Relaxed structures from a DFT study of one Mg atom on free-standing monolayer h-BN with a 21.8° tilt boundary of pentagons and heptagons, with N-N bonds

They can include metastable forms and reference structures, such as a clean host or a free molecule. Learned potentials proposed many of the starting structures, and made any amorphous part.

A slab (B48MgN48), relaxed in r2SCAN+rVV10:
97
Lattice="13.253 0 0 0 19.338 0 0 0 14" pbc="T T F"
N 2.948 19.329 5.202
N 9.572 19.329 5.18
N 11.81 0.709 5.332
B 3.811 1.101 5.31
B 10.435 1.102 5.283
B 10.435 18.225 5.335
N 5.184 0.709 5.369
B 3.811 18.226 5.36
N 5.183 18.619 5.4
N 11.81 18.618 5.365
N 3.318 2.394 5.519
N 9.945 2.395 5.5
B 1.553 19.334 5.461
B 8.179 19.334 5.459
N 0.983 1.359 5.59
N 7.611 1.359 5.594
B 6.201 1.681 5.585
B 12.827 1.681 5.569
N 3.318 16.943 5.619
N 9.945 16.942 5.604
B 6.201 17.655 5.65
B 12.827 17.654 5.634
N 0.983 17.976 5.643
N 7.612 17.977 5.648
B 1.893 2.521 5.671
B 8.52 2.521 5.666
N 5.706 3.058 5.764
N 12.332 3.059 5.751
B 4.293 3.405 5.792
B 10.919 3.405 5.78
B 1.893 16.818 5.764
B 8.52 16.818 5.762
N 1.423 3.857 5.945
N 8.05 3.856 5.946
B 4.294 15.937 5.909
B 10.92 15.937 5.899
N 5.706 16.283 5.871
N 12.332 16.283 5.859
B 0.011 4.133 6.001
B 6.638 4.133 6.007
N 3.812 4.722 6.113
N 10.439 4.721 6.108
B 0.011 15.211 6.121
B 6.638 15.212 6.127
N 1.423 15.487 6.066
N 8.05 15.489 6.069
B 2.376 4.923 6.183
B 9.003 4.923 6.183
N 3.812 14.624 6.243
N 10.439 14.625 6.239
N 6.169 5.474 6.3
N 12.795 5.474 6.295
B 2.376 14.422 6.311
B 9.003 14.422 6.311
B 4.763 5.784 6.363
B 11.389 5.784 6.36
N 6.169 13.871 6.422
N 12.795 13.871 6.417
N 1.897 6.23 6.54
N 8.524 6.229 6.542
B 4.763 13.56 6.482
B 11.39 13.56 6.478
B 0.476 6.527 6.59
B 7.103 6.526 6.594
N 4.3 7.12 6.676
N 10.926 7.119 6.674
B 0.476 12.815 6.699
B 7.103 12.815 6.702
N 1.897 13.113 6.661
N 8.524 13.114 6.662
B 2.871 7.249 6.841
B 9.498 7.249 6.841
N 4.299 12.219 6.771
N 10.926 12.219 6.768
N 6.619 7.875 6.907
N 13.245 7.875 6.904
B 5.209 8.26 6.881
B 11.835 8.26 6.878
B 5.209 11.073 6.936
B 11.836 11.073 6.933
B 2.872 12.086 6.935
B 9.498 12.086 6.934
N 4.66 9.664 7.042
N 11.287 9.664 7.039
N 6.619 11.459 6.979
N 13.245 11.459 6.976
B 0.988 8.831 7.244
B 7.615 8.831 7.246
N 2.386 8.485 7.297
N 9.014 8.484 7.298
B 3.219 9.661 7.269
B 9.846 9.661 7.267
B 0.988 10.491 7.281
B 7.616 10.491 7.283
N 2.387 10.836 7.352
N 9.014 10.836 7.352
Mg 11.09 0.097 8.82

A slab (B48MgN48), relaxed in r2SCAN+rVV10:
97
Lattice="13.253 0 0 0 19.338 0 0 0 14" pbc="T T F"
N 2.936 0.009 5.208
N 9.561 0.01 5.182
B 10.424 1.114 5.337
B 3.799 18.238 5.315
B 10.424 18.237 5.284
N 11.799 18.63 5.333
N 5.172 0.72 5.403
N 11.799 0.721 5.367
B 3.799 1.113 5.363
N 5.172 18.63 5.373
B 1.542 0.005 5.465
B 8.168 0.005 5.46
N 3.307 16.946 5.524
N 9.933 16.945 5.502
N 0.972 1.363 5.645
N 7.6 1.363 5.648
B 6.19 1.684 5.649
B 12.815 1.684 5.636
N 3.307 2.396 5.62
N 9.934 2.396 5.605
B 6.19 17.659 5.589
B 12.816 17.658 5.572
N 0.972 17.98 5.594
N 7.6 17.981 5.597
B 1.881 16.819 5.675
B 8.508 16.819 5.67
B 1.881 2.521 5.764
B 8.508 2.521 5.76
B 4.282 15.935 5.797
B 10.908 15.935 5.784
N 5.695 16.282 5.768
N 12.321 16.281 5.754
N 5.695 3.056 5.868
N 12.321 3.056 5.858
B 4.282 3.402 5.905
B 10.909 3.402 5.896
N 1.411 15.483 5.95
B -0.001 15.207 6.005
B 6.627 15.207 6.011
N 8.039 15.484 5.951
N 1.411 3.852 6.062
N 8.039 3.851 6.063
B -0.001 4.128 6.117
B 6.627 4.128 6.121
N 3.801 14.619 6.117
N 10.428 14.62 6.113
N 3.801 4.716 6.236
N 10.428 4.715 6.233
B 2.365 14.417 6.188
B 8.992 14.418 6.187
B 2.365 4.918 6.304
B 8.992 4.917 6.304
N 6.158 13.867 6.303
N 12.784 13.867 6.299
N 6.158 5.469 6.414
N 12.784 5.468 6.412
B 4.752 13.556 6.365
B 11.378 13.557 6.362
B 4.752 5.78 6.474
B 11.378 5.78 6.471
N 1.886 13.11 6.542
N 8.513 13.111 6.543
B 0.465 12.813 6.591
B 7.092 12.813 6.594
N 1.886 6.227 6.653
N 8.513 6.226 6.653
B 0.465 6.525 6.691
B 7.092 6.525 6.693
N 4.288 12.22 6.674
N 10.915 12.22 6.673
N 4.288 7.121 6.762
N 10.915 7.121 6.76
B 2.86 12.09 6.838
B 9.487 12.091 6.839
B 2.86 7.254 6.926
B 9.487 7.254 6.926
B 5.198 8.266 6.927
B 11.824 8.266 6.926
B 5.198 11.079 6.876
B 11.824 11.08 6.874
N 6.607 11.464 6.903
N 13.234 11.465 6.901
N 6.608 7.881 6.97
N 13.234 7.881 6.968
N 4.649 9.675 7.035
N 11.275 9.675 7.033
B 0.977 10.508 7.238
B 7.604 10.508 7.239
N 2.376 8.503 7.344
N 9.003 8.503 7.344
B 0.977 8.848 7.274
B 7.604 8.848 7.274
B 3.208 9.678 7.261
B 9.834 9.678 7.26
N 2.375 10.854 7.291
N 9.002 10.854 7.291
Mg 11.189 19.088 8.818

A slab (B48MgN48), relaxed in r2SCAN+rVV10:
97
Lattice="13.253 0 0 0 19.338 0 0 0 14" pbc="T T F"
N 2.954 19.333 5.2
N 9.578 19.334 5.175
B 3.816 1.1 5.349
B 10.441 1.101 5.32
B 3.817 18.225 5.317
B 10.441 18.224 5.29
N 11.816 18.617 5.335
N 5.189 0.707 5.391
N 11.816 0.709 5.354
N 5.189 18.617 5.371
N 3.324 16.934 5.536
N 9.951 16.933 5.519
B 1.559 19.331 5.459
B 8.186 19.331 5.455
N 0.989 1.351 5.633
N 7.617 1.351 5.635
B 6.207 1.672 5.636
B 12.833 1.673 5.62
N 3.324 2.385 5.601
N 9.951 2.386 5.581
B 6.207 17.647 5.595
B 12.833 17.647 5.581
N 0.989 17.968 5.6
N 7.617 17.969 5.602
B 1.898 2.51 5.747
B 8.525 2.51 5.742
B 1.899 16.808 5.688
B 8.526 16.808 5.684
N 12.338 3.046 5.838
B 4.299 15.924 5.814
B 10.925 15.924 5.803
N 5.712 16.27 5.784
N 12.338 16.27 5.772
N 5.712 3.045 5.851
B 4.3 3.391 5.887
B 10.925 3.392 5.874
N 1.429 3.841 6.044
N 8.056 3.841 6.045
B 0.017 15.197 6.026
B 6.644 15.197 6.031
N 1.429 15.473 5.97
N 8.056 15.474 5.971
B 0.017 4.117 6.099
B 6.644 4.117 6.105
N 3.818 14.609 6.14
N 10.445 14.61 6.136
N 3.818 4.705 6.219
N 10.445 4.704 6.214
B 2.382 14.407 6.21
B 9.009 14.407 6.21
B 2.382 4.907 6.289
B 9.009 4.906 6.288
N 6.175 13.856 6.325
N 12.801 13.857 6.321
N 6.175 5.457 6.401
N 12.801 5.457 6.397
B 4.769 13.546 6.387
B 11.396 13.546 6.385
B 4.769 5.769 6.461
B 11.396 5.768 6.458
N 1.903 6.215 6.641
N 8.53 6.214 6.642
B 0.482 12.803 6.613
B 7.109 12.803 6.615
N 1.903 13.1 6.565
N 8.53 13.101 6.567
B 0.482 6.513 6.681
B 7.109 6.513 6.684
N 4.306 12.209 6.695
N 10.932 12.209 6.694
N 4.305 7.109 6.754
N 10.932 7.108 6.753
B 2.877 7.241 6.919
B 9.504 7.241 6.919
B 5.215 8.253 6.926
B 11.841 8.253 6.925
B 5.215 11.067 6.891
B 11.841 11.068 6.89
N 6.625 11.453 6.92
N 13.251 11.453 6.918
B 2.877 12.079 6.858
B 9.504 12.079 6.859
N 6.625 7.868 6.967
N 13.251 7.868 6.964
N 4.666 9.662 7.041
N 11.293 9.662 7.04
N 2.393 8.489 7.342
N 9.02 8.488 7.343
B 0.994 8.834 7.275
B 7.621 8.834 7.276
B 3.225 9.664 7.267
B 9.852 9.664 7.268
B 0.994 10.494 7.25
B 7.621 10.494 7.252
N 2.393 10.84 7.306
N 9.02 10.84 7.306
Mg 11.194 19.273 8.825

A slab (B48MgN48), relaxed in r2SCAN+rVV10:
97
Lattice="13.253 0 0 0 19.338 0 0 0 14" pbc="T T F"
N 2.952 0 5.206
N 9.575 0 5.184
N 11.813 0.715 5.35
B 3.814 1.107 5.338
B 10.438 1.108 5.312
B 3.814 18.231 5.337
B 10.438 18.23 5.314
N 5.187 0.715 5.388
N 5.187 18.624 5.387
N 11.813 18.623 5.351
B 1.556 0 5.46
B 8.183 0 5.465
N 0.987 1.362 5.615
N 7.615 1.361 5.627
B 6.204 1.682 5.624
B 12.83 1.683 5.602
N 3.322 2.396 5.571
N 9.948 2.397 5.556
N 3.322 16.942 5.568
N 9.948 16.942 5.56
B 6.204 17.656 5.623
B 12.83 17.654 5.601
N 0.987 17.976 5.613
N 7.615 17.978 5.628
B 1.896 2.522 5.719
B 8.523 2.521 5.722
B 1.896 16.816 5.715
B 8.523 16.818 5.724
N 5.71 3.057 5.826
N 12.336 3.058 5.808
B 10.923 3.404 5.845
B 10.923 15.934 5.846
N 5.71 16.281 5.824
N 12.336 16.279 5.807
B 4.297 3.404 5.858
B 4.297 15.934 5.854
N 1.426 3.855 6.011
N 8.054 3.853 6.02
N 1.426 15.482 6.005
N 8.054 15.486 6.021
B 0.014 4.131 6.068
B 6.641 4.13 6.081
B 0.014 15.206 6.064
B 6.641 15.208 6.08
N 3.816 4.718 6.19
N 10.442 4.716 6.186
N 3.816 14.619 6.184
N 10.442 14.622 6.186
B 2.38 4.92 6.259
B 9.007 4.919 6.263
B 2.38 14.417 6.253
B 9.006 14.42 6.264
N 6.173 5.469 6.38
N 12.799 5.47 6.37
B 4.767 5.78 6.44
B 11.393 5.78 6.435
B 4.767 13.557 6.436
B 11.393 13.557 6.433
N 6.173 13.869 6.378
N 12.798 13.867 6.365
N 1.901 6.227 6.618
N 8.528 6.225 6.625
N 1.901 13.11 6.612
N 8.528 13.113 6.625
B 0.479 6.524 6.662
B 7.106 6.524 6.67
N 4.303 7.119 6.744
N 10.929 7.118 6.742
N 4.303 12.219 6.74
N 10.929 12.22 6.74
B 0.479 12.813 6.657
B 7.106 12.815 6.67
B 2.875 7.25 6.908
B 9.502 7.249 6.91
B 5.213 8.261 6.931
B 11.839 8.261 6.926
B 5.213 11.076 6.929
B 11.839 11.076 6.924
B 2.875 12.088 6.903
B 9.502 12.089 6.91
N 6.622 7.876 6.967
N 13.248 7.876 6.96
N 6.622 11.462 6.967
N 13.248 11.461 6.956
N 4.663 9.669 7.063
N 11.29 9.669 7.06
N 2.39 8.493 7.345
N 9.018 8.492 7.348
B 0.991 8.839 7.282
B 7.619 8.839 7.288
B 3.222 9.669 7.289
B 9.849 9.669 7.29
B 0.991 10.499 7.281
B 7.619 10.499 7.289
N 2.39 10.846 7.343
N 9.018 10.846 7.349
Mg 11.146 0.012 8.816

A slab (B48MgN48), relaxed in r2SCAN+rVV10:
97
Lattice="13.253 0 0 0 19.338 0 0 0 14" pbc="T T F"
Mg 12.541 19.282 4.358
N 2.934 -0.001 7.513
N 9.564 -0.001 7.522
B 3.797 1.106 7.637
B 3.797 18.231 7.648
N 5.171 0.714 7.685
N 11.798 0.713 7.719
B 10.425 1.106 7.654
B 10.425 18.231 7.665
N 5.171 18.623 7.691
N 11.798 18.625 7.727
B 1.541 0 7.783
B 8.167 0 7.776
N 0.973 1.362 7.94
N 7.598 1.362 7.924
B 6.188 1.683 7.913
B 12.817 1.685 7.936
N 3.306 2.396 7.867
N 9.933 2.396 7.874
N 3.306 16.944 7.891
N 9.933 16.943 7.895
B 6.188 17.655 7.928
N 7.598 17.977 7.936
B 1.882 2.523 8.023
B 8.507 2.523 8.017
B 1.882 16.817 8.045
B 8.507 16.817 8.037
B 12.817 17.655 7.951
N 0.973 17.978 7.953
N 5.694 3.06 8.108
N 12.321 3.059 8.123
B 4.282 3.406 8.141
N 5.694 16.28 8.132
N 12.321 16.281 8.147
B 10.909 3.406 8.151
B 4.282 15.935 8.169
B 10.909 15.935 8.175
N 1.412 3.857 8.304
N 8.038 3.857 8.299
N 1.412 15.484 8.333
N 8.038 15.483 8.324
B 0 4.134 8.364
B 6.625 4.134 8.355
B 0 15.207 8.391
B 6.625 15.207 8.381
N 3.801 4.722 8.466
N 10.427 4.721 8.471
B 2.365 4.924 8.539
B 8.991 4.923 8.54
N 3.801 14.62 8.498
N 10.427 14.619 8.498
N 6.157 5.475 8.649
B 2.365 14.418 8.57
B 8.991 14.417 8.565
N 12.784 5.475 8.653
B 4.752 5.785 8.711
B 11.378 5.785 8.716
B 4.752 13.556 8.739
B 11.378 13.556 8.741
N 6.157 13.867 8.675
N 12.784 13.867 8.681
N 1.886 6.232 8.892
N 8.512 6.231 8.895
B 0.465 6.529 8.941
B 7.091 6.528 8.94
N 1.886 13.11 8.922
N 8.512 13.109 8.918
N 4.288 7.122 9.017
N 10.914 7.122 9.021
N 4.288 12.218 9.038
N 10.914 12.217 9.039
B 0.465 12.812 8.966
B 7.091 12.812 8.961
B 2.86 7.253 9.184
B 9.486 7.252 9.187
N 6.607 7.878 9.242
N 13.234 7.879 9.244
B 5.197 8.263 9.208
B 11.824 8.263 9.211
B 5.197 11.075 9.22
B 11.824 11.075 9.222
B 2.86 12.086 9.206
B 9.486 12.086 9.204
N 4.648 9.668 9.349
N 6.607 11.46 9.255
N 13.234 11.46 9.259
N 11.274 9.668 9.352
N 2.376 8.491 9.633
N 9.002 8.492 9.633
B 0.977 8.838 9.573
B 7.603 8.838 9.571
B 3.208 9.668 9.58
B 9.834 9.668 9.58
B 0.977 10.497 9.58
B 7.603 10.497 9.577
N 2.376 10.843 9.642
N 9.002 10.844 9.64

A slab (B48MgN48), relaxed in r2SCAN+rVV10:
97
Lattice="13.253 0 0 0 19.338 0 0 0 14" pbc="T T F"
Mg 13.062 17.339 4.348
N 2.935 0.007 7.52
N 9.564 0.007 7.509
B 3.799 18.237 7.629
B 10.426 18.237 7.633
N 5.172 0.719 7.702
N 11.799 0.72 7.711
B 3.799 1.112 7.665
B 10.426 1.112 7.659
N 5.172 18.628 7.679
N 11.8 18.631 7.699
B 1.543 0.006 7.791
B 8.169 0.005 7.771
N 3.307 16.945 7.847
N 9.935 16.946 7.849
N 7.6 1.363 7.946
B 6.19 1.685 7.945
N 3.307 2.396 7.92
N 9.934 2.398 7.907
B 6.19 17.658 7.9
B 12.817 17.66 7.925
N 0.974 17.982 7.939
N 7.6 17.98 7.911
N 0.973 1.364 7.964
B 12.817 1.686 7.955
B 1.883 16.819 8.008
B 8.508 16.819 7.996
B 1.882 2.522 8.069
B 8.508 2.523 8.055
B 4.283 15.934 8.118
B 10.909 15.936 8.129
N 5.695 16.28 8.085
N 12.322 16.284 8.107
N 5.696 3.058 8.161
N 12.322 3.059 8.163
B 4.283 3.404 8.2
B 10.909 3.405 8.195
B 0.001 15.208 8.344
B 6.627 15.206 8.331
N 1.412 15.484 8.283
N 8.039 15.483 8.274
N 1.412 3.854 8.362
N 8.039 3.854 8.352
B 0 4.131 8.416
B 6.627 4.13 8.412
N 3.802 14.619 8.442
N 10.428 14.62 8.448
N 3.802 4.717 8.531
N 10.428 4.718 8.525
B 2.366 14.417 8.515
B 8.992 14.417 8.515
B 2.366 4.92 8.602
B 8.992 4.92 8.594
N 6.158 13.866 8.623
N 12.784 13.867 8.631
N 6.158 5.471 8.707
N 12.785 5.471 8.708
B 4.753 13.555 8.687
B 11.379 13.556 8.693
B 4.753 5.782 8.769
B 11.379 5.782 8.767
N 8.513 6.228 8.946
B 0.466 12.812 8.918
B 7.092 12.813 8.915
N 1.887 13.11 8.869
N 8.513 13.11 8.869
N 1.887 6.228 8.952
B 0.466 6.527 8.991
B 7.092 6.527 8.988
N 4.289 12.219 8.996
N 10.915 12.219 8.999
N 4.289 7.122 9.062
N 10.915 7.122 9.059
B 2.861 7.254 9.228
B 9.487 7.254 9.224
B 5.198 8.266 9.232
B 11.825 8.266 9.232
B 5.198 11.078 9.194
B 11.825 11.079 9.195
N 6.608 11.463 9.222
N 13.234 11.463 9.223
B 2.861 12.089 9.162
B 9.487 12.09 9.163
N 6.608 7.881 9.271
N 13.234 7.881 9.274
N 4.649 9.674 9.346
N 11.275 9.674 9.347
N 9.003 8.501 9.648
B 0.978 8.847 9.584
B 7.604 8.847 9.581
B 3.208 9.676 9.575
B 9.834 9.676 9.573
B 0.978 10.505 9.558
B 7.604 10.505 9.556
N 2.376 10.852 9.612
N 9.002 10.852 9.612
N 2.377 8.501 9.652

A slab (B48MgN48), relaxed in r2SCAN+rVV10:
97
Lattice="13.253 0 0 0 19.338 0 0 0 14" pbc="T T F"
Mg 12.52 0.021 4.342
N 2.935 19.334 7.515
N 9.564 19.334 7.525
B 3.798 1.105 7.63
N 5.171 0.713 7.681
N 11.798 0.711 7.718
B 10.425 1.104 7.65
B 3.798 18.229 7.656
B 10.425 18.229 7.673
N 5.171 18.621 7.698
N 11.799 18.623 7.731
B 1.542 -0.002 7.782
B 8.167 -0.002 7.777
N 0.974 1.361 7.932
N 7.599 1.361 7.919
B 6.189 1.683 7.906
B 12.818 1.684 7.928
N 3.307 2.396 7.852
N 9.934 2.396 7.863
N 3.307 16.942 7.904
N 9.934 16.942 7.91
B 6.189 17.654 7.938
N 7.599 17.976 7.944
B 1.883 2.523 8.009
B 8.507 2.523 8.007
B 12.818 17.653 7.958
N 0.974 17.976 7.958
N 5.695 3.06 8.094
N 12.322 3.06 8.109
B 4.282 3.407 8.125
B 10.909 3.406 8.136
N 5.695 16.28 8.148
B 1.883 16.816 8.057
B 8.507 16.816 8.052
B 4.282 15.934 8.185
B 10.909 15.934 8.192
N 12.322 16.28 8.16
N 1.413 3.858 8.288
N 8.038 3.858 8.284
B 0.001 4.135 8.348
B 6.626 4.135 8.341
N 1.413 15.484 8.349
N 8.038 15.483 8.344
B 0.001 15.207 8.408
B 6.626 15.207 8.401
N 3.802 4.723 8.45
N 10.428 4.723 8.455
B 2.366 4.925 8.524
B 8.992 4.924 8.525
N 3.802 14.62 8.518
N 10.428 14.62 8.519
N 6.158 5.475 8.636
N 12.785 5.476 8.639
B 2.366 14.418 8.59
B 8.992 14.418 8.588
B 4.752 5.785 8.699
B 11.379 5.786 8.703
N 6.158 13.867 8.698
N 12.785 13.866 8.7
B 4.752 13.556 8.76
B 11.379 13.556 8.761
N 1.887 6.231 8.881
N 8.513 6.231 8.882
B 0.466 6.529 8.931
B 7.092 6.528 8.93
N 1.887 13.11 8.944
N 8.513 13.11 8.942
N 4.288 7.122 9.01
N 10.915 7.122 9.012
B 0.466 12.811 8.986
B 7.092 12.812 8.984
N 4.288 12.218 9.058
N 10.915 12.217 9.058
B 2.861 7.252 9.177
B 9.487 7.251 9.178
N 6.608 7.877 9.239
N 13.235 7.878 9.239
B 5.198 8.262 9.208
B 11.825 8.262 9.208
B 5.198 11.074 9.235
B 11.825 11.074 9.235
B 2.861 12.086 9.226
B 9.487 12.086 9.225
N 6.608 11.459 9.274
N 13.235 11.458 9.274
N 4.649 9.667 9.357
N 11.275 9.667 9.357
N 2.377 8.489 9.631
N 9.003 8.489 9.631
B 0.978 8.835 9.574
B 7.604 8.835 9.573
B 3.208 9.665 9.587
B 9.834 9.665 9.586
B 0.978 10.495 9.592
B 7.604 10.495 9.591
N 2.377 10.841 9.658
N 9.003 10.841 9.657

A slab (B48MgN48), relaxed in r2SCAN+rVV10:
97
Lattice="13.253 0 0 0 19.338 0 0 0 14" pbc="T T F"
N 12.319 16.121 5.949
B 12.747 17.512 5.859
N 11.851 18.554 5.915
B 10.878 15.877 6.08
N 9.932 16.965 6.073
B 3.789 18.259 6.127
N 2.907 0.035 6.156
B 1.885 16.768 6.24
N 3.305 16.945 6.163
B 10.503 18.281 6.242
B 13.252 15.088 6.278
N 1.41 15.414 6.334
B 8.526 16.818 6.329
N 0.935 17.915 6.28
N 5.162 18.643 6.263
B 1.506 0.011 6.382
N 5.161 0.719 6.448
N 10.409 14.551 6.407
B 4.294 15.924 6.369
N 5.702 16.283 6.395
B 6.211 17.675 6.371
B 3.783 1.106 6.458
N 8.04 15.461 6.462
N 7.628 17.986 6.461
N 12.779 13.771 6.613
B 2.371 14.364 6.612
B 8.982 14.374 6.602
N 3.804 14.591 6.6
B 6.631 15.193 6.559
B 11.363 13.496 6.699
B 8.263 19.311 6.744
B 6.204 1.65 6.752
N 3.273 2.351 6.822
N 6.155 13.849 6.825
N 0.894 1.296 6.904
N 7.618 1.319 6.857
B 1.839 2.481 6.943
B 4.753 13.535 6.885
N 9.691 19.266 6.939
B 8.517 2.483 7.006
N 5.685 3.026 6.958
N 12.291 3.112 6.993
B 4.268 3.371 7.017
B 0.461 12.763 7.026
N 1.883 13.067 6.984
N 8.505 13.083 7.013
B 10.876 3.407 7.097
N 1.389 3.84 7.125
N 8.027 3.849 7.055
B 6.617 4.121 7.111
B 13.233 4.17 7.084
N 10.4 4.756 7.131
N 10.902 12.198 7.141
B 7.087 12.801 7.129
N 9.931 2.337 7.161
B 8.968 4.942 7.204
N 12.771 5.529 7.224
N 4.284 12.212 7.236
B 12.71 1.759 7.308
N 3.788 4.704 7.261
B 2.351 4.915 7.293
N 6.143 5.478 7.327
B 11.36 5.827 7.267
B 10.487 1.046 7.425
B 4.74 5.786 7.403
B 11.813 11.084 7.443
B 2.856 12.085 7.389
B 9.479 12.086 7.361
N 1.873 6.252 7.529
N 8.492 6.271 7.465
B 0.454 6.572 7.505
B 7.074 6.556 7.53
N 10.897 7.174 7.5
B 5.191 11.089 7.515
N 6.601 11.476 7.521
N 13.226 11.459 7.458
N 4.276 7.142 7.616
B 11.812 8.309 7.647
B 9.472 7.302 7.694
N 13.223 7.932 7.735
B 5.185 8.294 7.718
N 11.261 9.71 7.705
Mg 12.821 18.746 7.694
B 2.848 7.284 7.772
N 6.594 7.92 7.765
N 4.635 9.703 7.759
B 0.967 10.544 7.904
B 7.599 10.549 7.922
N 2.365 10.896 7.948
N 8.999 10.902 7.944
N 11.794 0.95 8.022
B 0.966 8.897 8.038
B 7.594 8.895 8.037
B 3.196 9.718 7.993
B 9.825 9.723 7.959
N 2.363 8.55 8.141
N 8.994 8.555 8.109

A slab (B48MgN48), relaxed in r2SCAN+rVV10:
97
Lattice="13.253 0 0 0 19.338 0 0 0 14" pbc="T T F"
N 11.737 18.068 5.338
Mg 12.765 0.333 5.406
B 10.446 18.121 5.982
B 12.675 17.424 6.193
N 9.652 -0.001 6.279
N 2.919 0.016 6.549
N 0.869 17.964 6.454
B 3.79 18.242 6.529
N 3.275 16.942 6.61
N 9.914 16.92 6.572
N 5.161 18.638 6.591
B 8.252 19.334 6.634
N 5.167 0.727 6.677
B 3.794 1.121 6.685
B 1.833 16.803 6.674
N 7.614 17.989 6.744
B 1.51 19.328 6.674
N 12.28 16.187 6.838
B 8.514 16.825 6.849
B 6.2 17.673 6.766
B 10.498 1.008 6.9
N 7.633 1.337 6.946
N 0.944 1.403 6.865
B 6.218 1.669 6.931
N 3.306 2.417 6.892
B 4.264 15.94 6.928
B 10.862 15.898 6.91
N 5.681 16.295 6.942
B 1.884 2.56 7.029
N 1.384 15.473 7.024
N 11.864 0.739 7.087
B 8.531 2.477 7.222
N 5.709 3.051 7.162
B 4.298 3.416 7.183
B 6.614 15.23 7.242
B 13.225 15.177 7.169
N 8.025 15.508 7.218
B 12.772 1.748 7.278
N 9.951 2.288 7.283
B 2.346 14.424 7.335
N 3.784 14.626 7.262
N 1.415 3.877 7.394
B 6.639 4.122 7.45
N 10.397 14.624 7.383
N 12.333 3.097 7.542
N 8.048 3.827 7.475
N 3.81 4.734 7.508
N 6.142 13.89 7.547
B 8.966 14.437 7.48
B 10.897 3.343 7.562
B 0.01 4.168 7.603
B 2.375 4.944 7.609
B 4.738 13.575 7.569
N 12.765 13.868 7.573
N 6.163 5.474 7.712
B 11.355 13.574 7.663
N 10.42 4.687 7.777
B 8.987 4.898 7.756
B 4.76 5.799 7.75
N 1.872 13.132 7.766
N 12.787 5.501 7.851
B 11.371 5.775 7.938
N 4.276 12.242 7.899
B 0.451 12.827 7.866
B 7.072 12.842 7.88
N 8.49 13.137 7.864
N 8.507 6.228 8.03
N 1.892 6.252 7.97
B 7.089 6.535 8.011
N 4.29 7.142 8.032
N 10.897 12.244 8.012
B 0.47 6.563 8.055
B 5.186 11.106 8.131
B 2.85 12.118 8.076
N 10.908 7.13 8.162
B 2.866 7.283 8.219
B 5.197 8.29 8.197
B 11.81 11.105 8.21
N 6.591 11.491 8.184
N 13.224 11.487 8.214
B 9.466 12.119 8.166
B 9.476 7.264 8.295
N 6.602 7.898 8.254
N 13.233 7.915 8.317
B 11.816 8.287 8.29
N 4.644 9.7 8.295
N 11.262 9.697 8.376
B 3.207 9.71 8.534
B 0.976 10.538 8.544
B 7.584 10.531 8.529
N 2.382 8.533 8.64
B 0.982 8.882 8.596
B 7.59 8.871 8.566
B 9.817 9.702 8.585
N 2.375 10.888 8.56
N 8.981 10.877 8.602
N 8.986 8.527 8.662

A slab (B48MgN48), relaxed in r2SCAN+rVV10:
97
Lattice="13.253 0 0 0 19.338 0 0 0 14" pbc="T T F"
Mg 12.877 19.332 5.107
N 11.782 1.357 5.838
N 11.783 17.975 5.851
N 9.648 19.336 6.349
B 10.462 1.227 6.369
B 10.462 18.107 6.38
N 2.914 -0.001 6.69
B 12.712 1.927 6.713
B 12.712 17.409 6.728
B 1.492 -0.001 6.788
B 8.27 -0.001 6.831
N 5.165 0.714 6.843
B 3.79 1.109 6.791
N 0.9 1.402 6.784
N 0.9 17.934 6.795
B 3.79 18.228 6.798
N 5.165 18.623 6.847
N 3.291 2.405 6.974
N 3.291 16.933 6.987
N 7.631 1.334 7.08
B 6.212 1.658 7.09
N 9.943 2.345 7.133
B 1.857 2.542 7.074
B 1.857 16.796 7.089
B 6.213 17.68 7.1
N 7.631 18.004 7.09
N 9.943 16.995 7.151
B 8.529 2.479 7.303
N 5.698 3.034 7.322
B 4.282 3.394 7.321
B 4.282 15.945 7.338
N 5.699 16.306 7.338
B 8.529 16.86 7.319
N 12.304 3.087 7.485
B 10.882 3.369 7.516
N 1.4 3.849 7.498
N 1.4 15.491 7.518
B 10.883 15.972 7.538
N 12.305 16.254 7.507
B 6.629 4.094 7.649
N 8.04 3.802 7.668
B 13.245 4.126 7.723
N 3.798 4.705 7.676
N 3.798 14.635 7.695
B 6.63 15.246 7.666
B 13.246 15.214 7.744
N 8.04 15.538 7.688
B 2.361 4.908 7.773
B 2.361 14.432 7.792
N 10.41 4.667 7.925
B 8.978 4.873 7.949
N 6.155 5.442 7.932
N 10.41 14.674 7.948
B 4.751 5.764 7.954
B 4.751 13.575 7.971
N 6.155 13.898 7.951
B 8.978 14.468 7.97
N 12.779 5.447 8.08
N 12.78 13.893 8.101
B 11.367 5.738 8.152
N 1.884 6.207 8.178
B 7.082 6.5 8.243
N 4.285 7.107 8.248
N 1.885 13.132 8.197
B 11.367 13.602 8.173
N 8.5 6.194 8.263
B 0.462 6.511 8.287
N 4.285 12.232 8.262
B 0.462 12.828 8.305
B 7.082 12.839 8.259
N 8.5 13.146 8.282
N 10.906 7.091 8.411
B 2.86 7.239 8.429
B 5.193 8.254 8.436
B 5.193 11.084 8.444
B 2.86 12.099 8.443
N 10.906 12.248 8.427
B 9.473 7.228 8.528
N 6.598 7.864 8.491
N 6.598 11.475 8.501
B 9.473 12.111 8.544
N 13.23 7.869 8.563
B 11.815 8.249 8.554
N 4.649 9.669 8.558
B 11.815 11.09 8.563
N 13.23 11.47 8.575
N 11.268 9.669 8.666
B 0.981 8.838 8.83
B 7.588 8.838 8.797
B 3.21 9.668 8.787
B 9.82 9.668 8.849
B 0.981 10.498 8.836
B 7.588 10.499 8.803
N 2.38 8.491 8.851
N 8.984 8.494 8.884
N 2.381 10.846 8.859
N 8.984 10.843 8.893
